Relaxed structures from a DFT study of a neutral In atom on Si's site in H-covered Si(001)-2×1, strained by +3.0% in its plane

They can include metastable forms and reference structures, such as a clean host or a free molecule. Learned potentials proposed many of the starting structures, and made any amorphous part.

A slab (H48InSi223, net moment 1 μB), relaxed in r2SCAN+rVV10 with the first 64 atoms held:
272
Lattice="15.836 0 0 0 15.836 0 0 0 32.5" pbc="T T F"
H 1.154 1.98 6
H 2.805 1.98 6
H 5.113 1.98 6
H 6.764 1.98 6
H 9.072 1.98 6
H 10.723 1.98 6
H 13.031 1.98 6
H 14.682 1.98 6
H 1.154 5.939 6
H 2.805 5.939 6
H 5.113 5.939 6
H 6.764 5.939 6
H 9.072 5.939 6
H 10.723 5.939 6
H 13.031 5.939 6
H 14.682 5.939 6
H 1.154 9.898 6
H 2.805 9.898 6
H 5.113 9.898 6
H 6.764 9.898 6
H 9.072 9.898 6
H 10.723 9.898 6
H 13.031 9.898 6
H 14.682 9.898 6
H 1.154 13.857 6
H 2.805 13.857 6
H 5.113 13.857 6
H 6.764 13.857 6
H 9.072 13.857 6
H 10.723 13.857 6
H 13.031 13.857 6
H 14.682 13.857 6
Si 0 1.98 6.942
Si 3.959 1.98 6.942
Si 7.918 1.98 6.942
Si 11.877 1.98 6.942
Si 0 5.939 6.942
Si 3.959 5.939 6.942
Si 7.918 5.939 6.942
Si 11.877 5.939 6.942
Si 0 9.898 6.942
Si 3.959 9.898 6.942
Si 7.918 9.898 6.942
Si 11.877 9.898 6.942
Si 0 13.857 6.942
Si 3.959 13.857 6.942
Si 7.918 13.857 6.942
Si 11.877 13.857 6.942
Si 0 0 8.273
Si 3.959 0 8.273
Si 7.918 0 8.273
Si 11.877 0 8.273
Si 0 3.959 8.273
Si 3.959 3.959 8.273
Si 7.918 3.959 8.273
Si 11.877 3.959 8.273
Si 0 7.918 8.273
Si 3.959 7.918 8.273
Si 7.918 7.918 8.273
Si 11.877 7.918 8.273
Si 0 11.877 8.273
Si 3.959 11.877 8.273
Si 7.918 11.877 8.273
Si 11.877 11.877 8.273
Si 5.939 0 9.606
Si 9.896 0 9.599
Si 1.98 3.959 9.598
Si 5.938 3.959 9.606
Si 9.897 3.959 9.6
Si 13.857 3.958 9.604
Si 1.98 7.918 9.598
Si 5.938 7.917 9.606
Si 9.897 7.917 9.599
Si 13.857 7.918 9.604
Si 1.978 11.88 9.594
Si 5.939 11.876 9.606
Si 9.896 11.877 9.599
Si 13.859 11.881 9.6
Si 1.978 15.833 9.595
Si 13.859 15.832 9.6
Si 1.975 1.976 10.917
Si 5.939 1.98 10.938
Si 9.896 1.98 10.926
Si 13.862 1.973 10.925
Si 1.98 5.938 10.926
Si 5.939 5.938 10.939
Si 9.897 5.938 10.927
Si 13.857 5.938 10.935
Si 1.974 9.902 10.917
Si 5.939 9.897 10.938
Si 9.896 9.897 10.925
Si 13.862 9.904 10.925
Si 1.977 13.857 10.923
Si 5.938 13.856 10.936
Si 9.895 13.857 10.925
Si 13.855 13.856 10.934
Si 3.944 1.97 12.249
Si 11.88 1.968 12.243
Si 3.944 9.908 12.248
Si 11.88 9.909 12.243
Si 0.007 1.976 12.255
Si 7.924 1.984 12.267
Si 0.007 5.938 12.26
Si 3.953 5.938 12.263
Si 7.925 5.938 12.264
Si 11.871 5.938 12.259
Si 0.007 9.9 12.255
Si 7.924 9.892 12.266
Si 0.005 13.856 12.257
Si 3.949 13.857 12.257
Si 7.923 13.856 12.261
Si 11.868 13.856 12.257
Si 7.925 0.001 13.59
Si 11.866 -0.001 13.584
Si 3.935 3.945 13.576
Si 11.881 3.941 13.567
Si 0.009 3.954 13.585
Si 7.932 3.966 13.601
Si 0.009 7.922 13.584
Si 3.934 7.932 13.575
Si 7.932 7.91 13.601
Si 11.881 7.937 13.566
Si 0.006 11.878 13.586
Si 3.943 11.879 13.586
Si 7.925 11.875 13.59
Si 11.865 11.878 13.584
Si 0.007 15.834 13.586
Si 3.943 15.834 13.586
Si 9.896 0 14.939
Si 5.922 3.946 14.885
Si 1.974 3.956 14.942
Si 9.928 3.95 14.923
Si 13.858 3.955 14.891
Si 1.974 7.919 14.942
Si 5.921 7.931 14.884
Si 9.928 7.926 14.922
Si 13.858 7.92 14.89
Si 1.974 11.878 14.939
Si 5.932 11.879 14.893
Si 9.896 11.876 14.939
Si 13.853 11.878 14.891
Si 1.974 15.834 14.939
Si 5.932 15.834 14.893
Si 13.853 15.834 14.891
Si 5.766 5.94 16.142
Si 5.929 1.973 16.218
Si 13.853 1.976 16.21
Si 10.044 5.939 16.209
Si 13.886 5.938 16.209
Si 5.928 9.904 16.217
Si 13.853 9.899 16.21
Si 5.932 13.856 16.213
Si 13.852 13.856 16.211
Si 1.972 1.976 16.279
Si 9.894 1.978 16.28
Si 1.943 5.938 16.283
Si 1.971 9.901 16.279
Si 9.895 9.898 16.279
Si 1.973 13.856 16.28
Si 9.893 13.856 16.277
Si 7.876 1.918 17.583
Si 3.984 1.974 17.577
Si 11.91 1.974 17.572
Si 15.793 1.976 17.575
Si 3.931 5.938 17.576
In 7.894 5.936 17.581
Si 11.967 5.937 17.562
Si 15.795 5.938 17.579
Si 3.984 9.901 17.577
Si 11.91 9.901 17.572
Si 15.792 9.899 17.575
Si 7.876 9.958 17.582
Si 3.988 13.856 17.576
Si 7.876 13.856 17.574
Si 11.909 13.855 17.573
Si 15.793 13.856 17.575
Si 3.996 3.951 18.906
Si 11.916 3.955 18.896
Si 15.775 3.954 18.906
Si 3.995 7.924 18.906
Si 11.917 7.92 18.895
Si 15.775 7.921 18.905
Si 3.998 11.88 18.908
Si 7.858 11.91 18.908
Si 11.92 11.878 18.902
Si 15.777 11.877 18.906
Si 3.999 15.832 18.908
Si 7.858 15.802 18.909
Si 11.921 15.832 18.903
Si 15.778 15.834 18.906
Si 7.837 3.797 18.976
Si 7.836 8.08 18.975
Si 9.89 3.934 20.127
Si 1.968 3.952 20.125
Si 1.968 7.923 20.125
Si 9.891 7.938 20.125
Si 1.969 11.878 20.125
Si 9.892 11.879 20.122
Si 1.969 15.833 20.125
Si 9.892 15.831 20.123
Si 13.843 3.953 20.338
Si 13.843 7.921 20.338
Si 5.925 11.88 20.348
Si 13.847 11.876 20.34
Si 5.925 15.831 20.348
Si 13.847 15.834 20.341
Si 5.911 3.924 20.366
Si 5.911 7.95 20.365
Si 1.97 1.974 21.414
Si 9.906 1.964 21.423
Si 1.968 5.938 21.401
Si 9.874 5.937 21.382
Si 1.969 9.902 21.414
Si 9.905 9.909 21.421
Si 1.965 13.856 21.412
Si 9.892 13.855 21.41
Si 5.908 1.96 21.744
Si 13.846 1.976 21.717
Si 5.931 5.937 21.703
Si 13.841 5.937 21.704
Si 5.908 9.915 21.743
Si 13.846 9.899 21.716
Si 5.92 13.856 21.725
Si 13.843 13.855 21.712
Si 0.12 1.976 22.899
Si 3.802 1.963 22.924
Si 8.042 1.974 22.898
Si 11.746 1.967 22.917
Si 0.118 5.937 22.889
Si 3.816 5.937 22.891
Si 8.039 5.937 22.887
Si 11.724 5.937 22.876
Si 0.119 9.898 22.899
Si 3.802 9.91 22.923
Si 8.042 9.9 22.897
Si 11.745 9.905 22.915
Si 0.113 13.855 22.897
Si 3.804 13.855 22.911
Si 8.042 13.855 22.899
Si 11.735 13.855 22.902
Si 0.753 3.96 24.069
Si 3.173 3.961 24.074
Si 8.678 3.958 24.065
Si 11.097 3.961 24.064
Si 0.753 7.914 24.069
Si 3.173 7.914 24.074
Si 8.678 7.916 24.065
Si 11.097 7.913 24.064
Si 0.739 11.88 24.081
Si 3.155 11.884 24.095
Si 8.681 11.877 24.077
Si 11.102 11.882 24.088
Si 0.739 15.831 24.081
Si 3.155 15.826 24.095
Si 8.682 15.833 24.078
Si 11.102 15.827 24.089
H 0.255 3.964 25.478
H 3.662 3.972 25.486
H 8.186 3.964 25.476
H 11.591 3.981 25.474
H 0.255 7.911 25.478
H 3.662 7.904 25.485
H 8.185 7.91 25.475
H 11.592 7.894 25.474
H 0.229 11.882 25.484
H 3.647 11.891 25.505
H 8.181 11.879 25.485
H 11.591 11.897 25.499
H 0.228 15.829 25.484
H 3.647 15.819 25.506
H 8.181 15.83 25.486
H 11.592 15.81 25.501

A slab (H48InSi223, net moment 1 μB), relaxed in r2SCAN+rVV10 with the first 64 atoms held:
272
Lattice="15.836 0 0 0 15.836 0 0 0 32.5" pbc="T T F"
H 1.154 1.98 6
H 2.805 1.98 6
H 5.113 1.98 6
H 6.764 1.98 6
H 9.072 1.98 6
H 10.723 1.98 6
H 13.031 1.98 6
H 14.682 1.98 6
H 1.154 5.939 6
H 2.805 5.939 6
H 5.113 5.939 6
H 6.764 5.939 6
H 9.072 5.939 6
H 10.723 5.939 6
H 13.031 5.939 6
H 14.682 5.939 6
H 1.154 9.898 6
H 2.805 9.898 6
H 5.113 9.898 6
H 6.764 9.898 6
H 9.072 9.898 6
H 10.723 9.898 6
H 13.031 9.898 6
H 14.682 9.898 6
H 1.154 13.857 6
H 2.805 13.857 6
H 5.113 13.857 6
H 6.764 13.857 6
H 9.072 13.857 6
H 10.723 13.857 6
H 13.031 13.857 6
H 14.682 13.857 6
Si 0 1.98 6.942
Si 3.959 1.98 6.942
Si 7.918 1.98 6.942
Si 11.877 1.98 6.942
Si 0 5.939 6.942
Si 3.959 5.939 6.942
Si 7.918 5.939 6.942
Si 11.877 5.939 6.942
Si 0 9.898 6.942
Si 3.959 9.898 6.942
Si 7.918 9.898 6.942
Si 11.877 9.898 6.942
Si 0 13.857 6.942
Si 3.959 13.857 6.942
Si 7.918 13.857 6.942
Si 11.877 13.857 6.942
Si 0 0 8.273
Si 3.959 0 8.273
Si 7.918 0 8.273
Si 11.877 0 8.273
Si 0 3.959 8.273
Si 3.959 3.959 8.273
Si 7.918 3.959 8.273
Si 11.877 3.959 8.273
Si 0 7.918 8.273
Si 3.959 7.918 8.273
Si 7.918 7.918 8.273
Si 11.877 7.918 8.273
Si 0 11.877 8.273
Si 3.959 11.877 8.273
Si 7.918 11.877 8.273
Si 11.877 11.877 8.273
Si 1.98 0 9.598
Si 5.937 0 9.604
Si 9.899 0 9.598
Si 13.857 0 9.605
Si 5.929 3.948 9.595
Si 9.906 3.948 9.59
Si 1.98 3.958 9.598
Si 13.856 3.959 9.605
Si 1.98 7.918 9.6
Si 5.943 7.918 9.613
Si 9.892 7.918 9.608
Si 13.856 7.918 9.607
Si 1.98 11.878 9.598
Si 5.929 11.889 9.595
Si 9.906 11.887 9.591
Si 13.856 11.877 9.605
Si 1.98 1.979 10.924
Si 5.939 1.976 10.939
Si 9.9 1.976 10.928
Si 13.859 1.979 10.936
Si 1.979 5.937 10.925
Si 5.93 5.917 10.925
Si 9.904 5.919 10.917
Si 13.856 5.937 10.938
Si 1.979 9.9 10.925
Si 5.93 9.92 10.924
Si 9.905 9.916 10.917
Si 13.856 9.899 10.939
Si 1.98 13.857 10.924
Si 5.939 13.86 10.939
Si 9.9 13.86 10.928
Si 13.859 13.857 10.936
Si 7.919 5.784 12.198
Si 7.919 10.051 12.198
Si 7.927 1.946 12.264
Si 0.009 1.979 12.26
Si 3.951 1.978 12.26
Si 11.874 1.978 12.26
Si 0.007 5.938 12.261
Si 3.949 5.935 12.263
Si 11.872 5.938 12.266
Si 0.008 9.898 12.261
Si 3.949 9.901 12.262
Si 11.872 9.899 12.266
Si 0.009 13.857 12.26
Si 3.951 13.859 12.26
Si 7.926 13.889 12.264
Si 11.874 13.858 12.261
Si 0.013 0 13.59
Si 3.95 0 13.591
Si 7.931 0 13.596
Si 11.871 0 13.591
Si 7.932 3.901 13.586
Si 0.013 3.958 13.589
Si 3.947 3.956 13.59
Si 11.874 3.956 13.59
Si 0.012 7.918 13.59
Si 3.888 7.919 13.596
In 7.945 7.918 13.603
Si 11.927 7.918 13.603
Si 0.013 11.878 13.59
Si 3.947 11.881 13.59
Si 7.932 11.934 13.586
Si 11.874 11.88 13.591
Si 1.981 0 14.943
Si 5.939 0 14.899
Si 9.904 0 14.946
Si 13.861 0 14.897
Si 1.98 3.956 14.944
Si 5.937 3.955 14.893
Si 9.906 3.958 14.942
Si 13.862 3.957 14.897
Si 1.948 7.918 14.946
Si 13.892 7.918 14.899
Si 1.979 11.88 14.943
Si 5.937 11.881 14.893
Si 9.906 11.879 14.942
Si 13.862 11.879 14.898
Si 5.778 7.917 14.964
Si 10.062 7.918 15.025
Si 5.939 1.979 16.217
Si 13.862 1.978 16.217
Si 5.923 5.927 16.228
Si 13.865 5.935 16.218
Si 5.924 9.908 16.227
Si 13.866 9.901 16.218
Si 5.939 13.857 16.217
Si 13.862 13.858 16.217
Si 1.981 1.978 16.284
Si 9.907 1.98 16.284
Si 1.981 5.935 16.284
Si 9.934 5.927 16.303
Si 1.981 9.901 16.284
Si 9.935 9.91 16.303
Si 1.981 13.858 16.284
Si 9.907 13.856 16.284
Si 3.996 1.977 17.581
Si 7.887 1.981 17.574
Si 11.922 1.978 17.583
Si 15.803 1.978 17.581
Si 3.987 5.922 17.594
Si 7.89 5.945 17.564
Si 11.937 5.919 17.6
Si 15.805 5.934 17.583
Si 3.987 9.913 17.594
Si 7.89 9.891 17.564
Si 11.937 9.917 17.601
Si 15.804 9.903 17.583
Si 3.996 13.858 17.581
Si 7.887 13.855 17.574
Si 11.922 13.858 17.583
Si 15.803 13.859 17.581
Si 4.012 0 18.91
Si 7.874 0 18.903
Si 11.935 0 18.912
Si 15.79 0 18.911
Si 4.005 3.947 18.921
Si 11.946 3.946 18.925
Si 7.875 3.964 18.898
Si 15.791 3.955 18.913
Si 4.015 7.918 18.904
Si 7.875 7.918 18.9
Si 11.937 7.918 18.906
Si 15.792 7.918 18.906
Si 4.006 11.888 18.921
Si 7.875 11.872 18.898
Si 11.947 11.89 18.926
Si 15.791 11.882 18.913
Si 1.983 0 20.129
Si 9.902 0 20.123
Si 1.979 3.952 20.136
Si 9.904 3.959 20.121
Si 1.985 7.918 20.123
Si 9.904 7.918 20.118
Si 1.979 11.883 20.136
Si 9.904 11.878 20.121
Si 5.945 0 20.341
Si 5.947 3.959 20.34
Si 5.946 7.918 20.337
Si 13.864 7.918 20.346
Si 5.946 11.877 20.34
Si 13.864 0 20.351
Si 13.87 3.951 20.36
Si 13.87 11.886 20.36
Si 1.982 1.974 21.419
Si 9.902 1.98 21.407
Si 1.985 5.939 21.41
Si 9.904 5.939 21.404
Si 1.985 9.897 21.41
Si 9.904 9.897 21.404
Si 1.982 13.862 21.419
Si 9.902 13.857 21.407
Si 5.946 1.98 21.714
Si 13.867 1.974 21.731
Si 5.945 5.939 21.712
Si 13.865 5.938 21.721
Si 5.946 9.897 21.712
Si 13.865 9.898 21.721
Si 5.946 13.856 21.714
Si 13.867 13.862 21.732
Si 0.141 1.974 22.917
Si 3.835 1.978 22.901
Si 8.057 1.979 22.899
Si 11.747 1.979 22.901
Si 0.141 5.939 22.904
Si 3.834 5.938 22.897
Si 8.057 5.939 22.895
Si 11.749 5.939 22.898
Si 0.141 9.897 22.904
Si 3.834 9.897 22.897
Si 8.058 9.897 22.895
Si 11.749 9.898 22.898
Si 0.142 13.862 22.917
Si 3.835 13.857 22.901
Si 8.057 13.857 22.899
Si 11.748 13.858 22.902
Si 0.786 0 24.095
Si 3.205 0 24.081
Si 8.691 0 24.076
Si 11.109 0 24.077
Si 0.78 3.96 24.08
Si 3.2 3.959 24.075
Si 8.692 3.96 24.072
Si 11.111 3.96 24.074
Si 0.78 7.918 24.079
Si 3.199 7.918 24.074
Si 8.693 7.918 24.071
Si 11.112 7.918 24.073
Si 0.781 11.876 24.08
Si 3.2 11.876 24.075
Si 8.693 11.876 24.072
Si 11.111 11.877 24.074
H 0.296 0.001 25.506
H 3.709 0 25.488
H 8.194 0 25.484
H 11.605 0 25.486
H 0.289 3.965 25.491
H 3.697 3.961 25.483
H 8.196 3.961 25.482
H 11.605 3.961 25.484
H 0.287 7.918 25.489
H 3.698 7.918 25.482
H 8.197 7.918 25.48
H 11.606 7.918 25.483
H 0.29 11.871 25.491
H 3.697 11.874 25.483
H 8.196 11.875 25.481
H 11.605 11.876 25.484

A slab (H47InSi223), relaxed in r2SCAN+rVV10 with the first 64 atoms held:
271
Lattice="15.836 0 0 0 15.836 0 0 0 32.5" pbc="T T F"
H 1.154 1.98 6
H 2.805 1.98 6
H 5.113 1.98 6
H 6.764 1.98 6
H 9.072 1.98 6
H 10.723 1.98 6
H 13.031 1.98 6
H 14.682 1.98 6
H 1.154 5.939 6
H 2.805 5.939 6
H 5.113 5.939 6
H 6.764 5.939 6
H 9.072 5.939 6
H 10.723 5.939 6
H 13.031 5.939 6
H 14.682 5.939 6
H 1.154 9.898 6
H 2.805 9.898 6
H 5.113 9.898 6
H 6.764 9.898 6
H 9.072 9.898 6
H 10.723 9.898 6
H 13.031 9.898 6
H 14.682 9.898 6
H 1.154 13.857 6
H 2.805 13.857 6
H 5.113 13.857 6
H 6.764 13.857 6
H 9.072 13.857 6
H 10.723 13.857 6
H 13.031 13.857 6
H 14.682 13.857 6
Si 0 1.98 6.942
Si 3.959 1.98 6.942
Si 7.918 1.98 6.942
Si 11.877 1.98 6.942
Si 0 5.939 6.942
Si 3.959 5.939 6.942
Si 7.918 5.939 6.942
Si 11.877 5.939 6.942
Si 0 9.898 6.942
Si 3.959 9.898 6.942
Si 7.918 9.898 6.942
Si 11.877 9.898 6.942
Si 0 13.857 6.942
Si 3.959 13.857 6.942
Si 7.918 13.857 6.942
Si 11.877 13.857 6.942
Si 0 0 8.273
Si 3.959 0 8.273
Si 7.918 0 8.273
Si 11.877 0 8.273
Si 0 3.959 8.273
Si 3.959 3.959 8.273
Si 7.918 3.959 8.273
Si 11.877 3.959 8.273
Si 0 7.918 8.273
Si 3.959 7.918 8.273
Si 7.918 7.918 8.273
Si 11.877 7.918 8.273
Si 0 11.877 8.273
Si 3.959 11.877 8.273
Si 7.918 11.877 8.273
Si 11.877 11.877 8.273
Si 1.979 0 9.599
Si 5.939 0 9.604
Si 9.897 0 9.598
Si 13.856 0 9.604
Si 1.98 3.959 9.598
Si 5.939 3.959 9.604
Si 9.897 3.959 9.597
Si 13.856 3.96 9.604
Si 1.98 7.918 9.597
Si 5.939 7.918 9.604
Si 9.897 7.918 9.597
Si 13.856 7.918 9.604
Si 1.98 11.877 9.598
Si 5.939 11.877 9.604
Si 9.897 11.877 9.597
Si 13.856 11.876 9.604
Si 1.98 1.98 10.924
Si 5.94 1.98 10.934
Si 9.897 1.98 10.922
Si 13.855 1.981 10.934
Si 1.98 5.939 10.923
Si 5.939 5.939 10.934
Si 9.897 5.939 10.922
Si 13.856 5.939 10.934
Si 1.98 9.897 10.923
Si 5.939 9.897 10.934
Si 9.897 9.897 10.922
Si 13.856 9.897 10.935
Si 1.979 13.856 10.924
Si 5.939 13.856 10.934
Si 9.897 13.856 10.922
Si 13.855 13.855 10.934
Si 0.005 1.981 12.256
Si 3.954 1.981 12.257
Si 7.926 1.98 12.257
Si 11.869 1.981 12.257
Si 0.006 5.939 12.256
Si 3.953 5.939 12.256
Si 7.926 5.939 12.257
Si 11.869 5.939 12.257
Si 0.006 9.896 12.256
Si 3.953 9.897 12.257
Si 7.926 9.897 12.257
Si 11.869 9.897 12.257
Si 0.005 13.854 12.256
Si 3.954 13.856 12.257
Si 7.926 13.855 12.257
Si 11.869 13.855 12.257
Si 0.005 0 13.58
Si 3.953 0 13.583
Si 7.93 0 13.583
Si 11.865 0 13.583
Si 0.008 3.962 13.586
Si 3.951 3.961 13.586
Si 7.929 3.96 13.586
Si 11.866 3.961 13.586
Si 0.008 7.918 13.586
Si 3.951 7.918 13.586
Si 7.929 7.918 13.586
Si 11.865 7.918 13.586
Si 0.008 11.873 13.586
Si 3.951 11.876 13.586
Si 7.929 11.875 13.586
Si 11.865 11.875 13.586
Si 1.978 0 14.923
Si 5.944 0 14.891
Si 9.897 0 14.936
Si 13.853 0 14.889
Si 1.98 3.962 14.935
Si 5.941 3.962 14.892
Si 9.897 3.962 14.939
Si 13.854 3.963 14.892
Si 1.98 7.918 14.935
Si 5.94 7.918 14.893
Si 9.897 7.918 14.94
Si 13.854 7.918 14.892
Si 1.98 11.874 14.935
Si 5.941 11.874 14.892
Si 9.897 11.874 14.939
Si 13.854 11.872 14.892
Si 5.943 1.982 16.209
Si 13.854 1.982 16.205
Si 5.941 5.941 16.214
Si 13.851 5.942 16.215
Si 5.941 9.895 16.214
Si 13.851 9.894 16.215
Si 5.943 13.854 16.209
Si 13.854 13.854 16.205
Si 1.978 1.975 16.261
Si 9.898 1.98 16.274
Si 1.981 5.941 16.275
Si 9.896 5.941 16.282
Si 1.98 9.895 16.275
Si 9.896 9.895 16.282
Si 1.978 13.861 16.261
Si 9.897 13.856 16.274
Si 3.99 1.974 17.555
Si 7.886 1.984 17.574
Si 11.912 1.984 17.568
Si 15.802 1.977 17.558
Si 3.997 5.94 17.572
Si 7.883 5.942 17.581
Si 11.908 5.945 17.583
Si 15.799 5.94 17.568
Si 3.997 9.896 17.572
Si 7.883 9.894 17.581
Si 11.908 9.891 17.583
Si 15.799 9.896 17.568
Si 3.99 13.862 17.555
Si 7.886 13.852 17.574
Si 11.912 13.852 17.568
Si 15.802 13.859 17.558
Si 4.007 0 18.888
Si 7.87 0 18.896
Si 11.934 0 18.887
Si 15.789 0 18.889
Si 4 3.948 18.881
Si 7.874 3.964 18.91
Si 11.924 3.962 18.904
Si 15.79 3.953 18.885
Si 4.014 7.918 18.91
Si 7.869 7.918 18.919
Si 11.911 7.918 18.929
Si 15.783 7.918 18.899
Si 4.001 11.888 18.881
Si 7.873 11.872 18.91
Si 11.924 11.874 18.904
Si 15.79 11.883 18.885
Si 1.98 0 20.108
Si 9.907 0 20.1
Si 1.978 3.955 20.106
Si 9.903 3.974 20.14
Si 1.978 7.918 20.115
Si 1.978 11.881 20.106
Si 9.903 11.862 20.14
Si 9.88 7.918 20.168
Si 5.935 0 20.325
Si 13.862 0 20.324
Si 5.921 3.943 20.315
Si 13.867 3.95 20.319
Si 13.857 7.918 20.343
Si 5.921 11.893 20.315
Si 13.866 11.886 20.319
Si 5.944 7.918 20.357
Si 1.981 1.978 21.394
Si 9.907 1.973 21.392
Si 1.975 5.933 21.393
Si 1.975 9.902 21.393
Si 1.981 13.858 21.394
Si 9.907 13.863 21.392
Si 9.885 5.943 21.471
Si 9.885 9.894 21.471
Si 5.936 1.973 21.701
Si 13.864 1.976 21.697
Si 5.912 5.902 21.694
Si 13.869 5.917 21.694
Si 5.913 9.934 21.694
Si 13.869 9.918 21.694
Si 5.936 13.863 21.701
Si 13.864 13.86 21.697
Si 8.057 1.938 22.875
Si 0.135 1.977 22.885
Si 3.825 1.977 22.888
Si 11.755 1.974 22.882
Si 7.97 5.774 22.92
Si 0.134 5.932 22.885
Si 3.815 5.929 22.887
Si 11.79 5.934 22.921
Si 0.133 9.904 22.885
Si 3.815 9.906 22.887
Si 11.79 9.902 22.92
Si 7.97 10.061 22.921
Si 0.135 13.859 22.885
Si 3.825 13.859 22.888
Si 8.057 13.898 22.876
Si 11.755 13.862 22.882
In 8.816 7.918 24.033
Si 0.769 0 24.064
Si 3.187 0 24.065
Si 8.7 0 24.063
Si 11.118 0 24.065
Si 8.7 3.861 24.075
Si 11.121 3.943 24.074
Si 0.767 3.954 24.065
Si 3.184 3.953 24.067
Si 0.767 7.918 24.054
Si 3.186 7.918 24.056
Si 0.766 11.881 24.065
Si 3.183 11.883 24.067
Si 11.122 11.893 24.074
Si 8.7 11.974 24.076
Si 11.426 7.918 24.181
H 0.271 0 25.472
H 3.683 0 25.474
H 8.193 0 25.468
H 11.617 0 25.473
H 8.206 3.854 25.485
H 11.606 3.916 25.487
H 0.267 3.953 25.473
H 3.682 3.955 25.475
H 0.276 7.918 25.465
H 3.673 7.918 25.468
H 12.107 7.919 25.508
H 0.266 11.882 25.473
H 3.681 11.881 25.475
H 11.608 11.92 25.487
H 8.207 11.981 25.486
